Relaxed point defects in Zr6Co5Bi6 (P-4m2)

Each is one defect in a periodic cell, named by the atoms that it adds and removes. Nearby atoms may have rearranged, and its site needn't be the most stable one. Unless it was free, the lattice is the bulk crystal's, which may come from another functional.

One Zr vacancy (Bi30Co25Zr29), relaxed in r2SCAN:
84
Lattice="-4.3526 -8.7051 0 -8.7051 4.3526 0 -13.0577 -13.0577 -18.5423" pbc="T T T"
Bi -19.587 -13.057 -17.056
Bi -19.462 -17.459 -17.045
Bi -15.346 -17.489 -17.046
Zr -21.779 -15.278 -16.959
Zr -17.374 -15.197 -16.985
Bi -15.123 -12.978 -17.045
Zr -21.799 -10.918 -16.985
Zr -17.395 -10.837 -16.957
Bi -19.711 -8.657 -17.046
Co -19.568 -15.228 -15.477
Co -15.234 -15.234 -15.499
Co -19.605 -10.887 -15.476
Co -23.776 -15.245 -15.422
Co -15.397 -10.87 -15.42
Bi -13.058 -10.881 -14.087
Zr -15.216 -17.441 -13.953
Zr -15.253 -13.027 -13.951
Bi -17.4 -15.242 -13.904
Bi -13.069 -15.225 -13.904
Zr -19.587 -13.057 -13.939
Bi -17.459 -10.872 -13.871
Zr -19.586 -8.676 -13.95
Zr -15.235 -8.734 -13.95
Bi -17.362 -6.537 -13.874
Co -21.751 -13.054 -12.365
Co -17.422 -13.061 -12.363
Co -13.063 -13.04 -12.386
Co -13.053 -8.723 -12.387
Co -17.41 -8.704 -12.347
Zr -13.058 -10.881 -10.885
Zr -13.059 -15.229 -10.817
Bi -15.234 -13.055 -10.837
Bi -10.889 -13.055 -10.833
Zr -17.411 -10.879 -10.796
Bi -15.227 -8.708 -10.833
Bi -10.882 -8.707 -10.841
Zr -17.409 -6.531 -10.801
Zr -13.057 -6.533 -10.818
Bi -15.234 -4.352 -10.82
Co -15.244 -10.883 -9.263
Co -10.873 -10.879 -9.266
Co -15.232 -6.531 -9.256
Co -10.881 -6.53 -9.266
Co -6.53 -6.526 -9.253
Zr -10.881 -13.055 -7.728
Bi -13.058 -10.882 -7.739
Bi -8.704 -10.881 -7.708
Zr -15.234 -8.708 -7.729
Zr -10.881 -8.707 -7.739
Bi -13.056 -6.53 -7.713
Bi -8.707 -6.527 -7.712
Zr -15.233 -4.352 -7.722
Zr -10.883 -4.35 -7.73
Bi -13.059 -2.175 -7.694
Co -13.059 -8.71 -6.159
Co -8.702 -8.703 -6.152
Co -8.706 -4.349 -6.153
Co -13.059 -4.359 -6.148
Co -4.353 -4.346 -6.147
Zr -8.702 -10.881 -4.604
Bi -10.882 -8.706 -4.644
Bi -6.528 -8.7 -4.622
Zr -13.061 -6.531 -4.607
Zr -8.706 -6.527 -4.603
Bi -10.883 -4.351 -4.626
Bi -6.528 -4.353 -4.625
Zr -13.058 -2.176 -4.573
Zr -8.705 -2.177 -4.614
Bi -10.882 -0.005 -4.626
Co -10.882 -6.537 -3.065
Co -6.52 -6.526 -3.051
Co -10.892 -2.179 -3.053
Co -6.528 -2.168 -3.065
Co -2.176 -2.177 -3.067
Zr -6.529 0 -1.563
Zr -6.518 -8.695 -1.528
Bi -8.706 -6.522 -1.48
Zr -6.513 -4.364 -1.531
Zr -10.897 -4.341 -1.532
Bi -8.705 -2.184 -1.485
Bi -4.347 -2.17 -1.488
Zr -10.892 -0.011 -1.531
Bi -8.711 2.17 -1.488
Bi -4.353 -6.529 -1.383
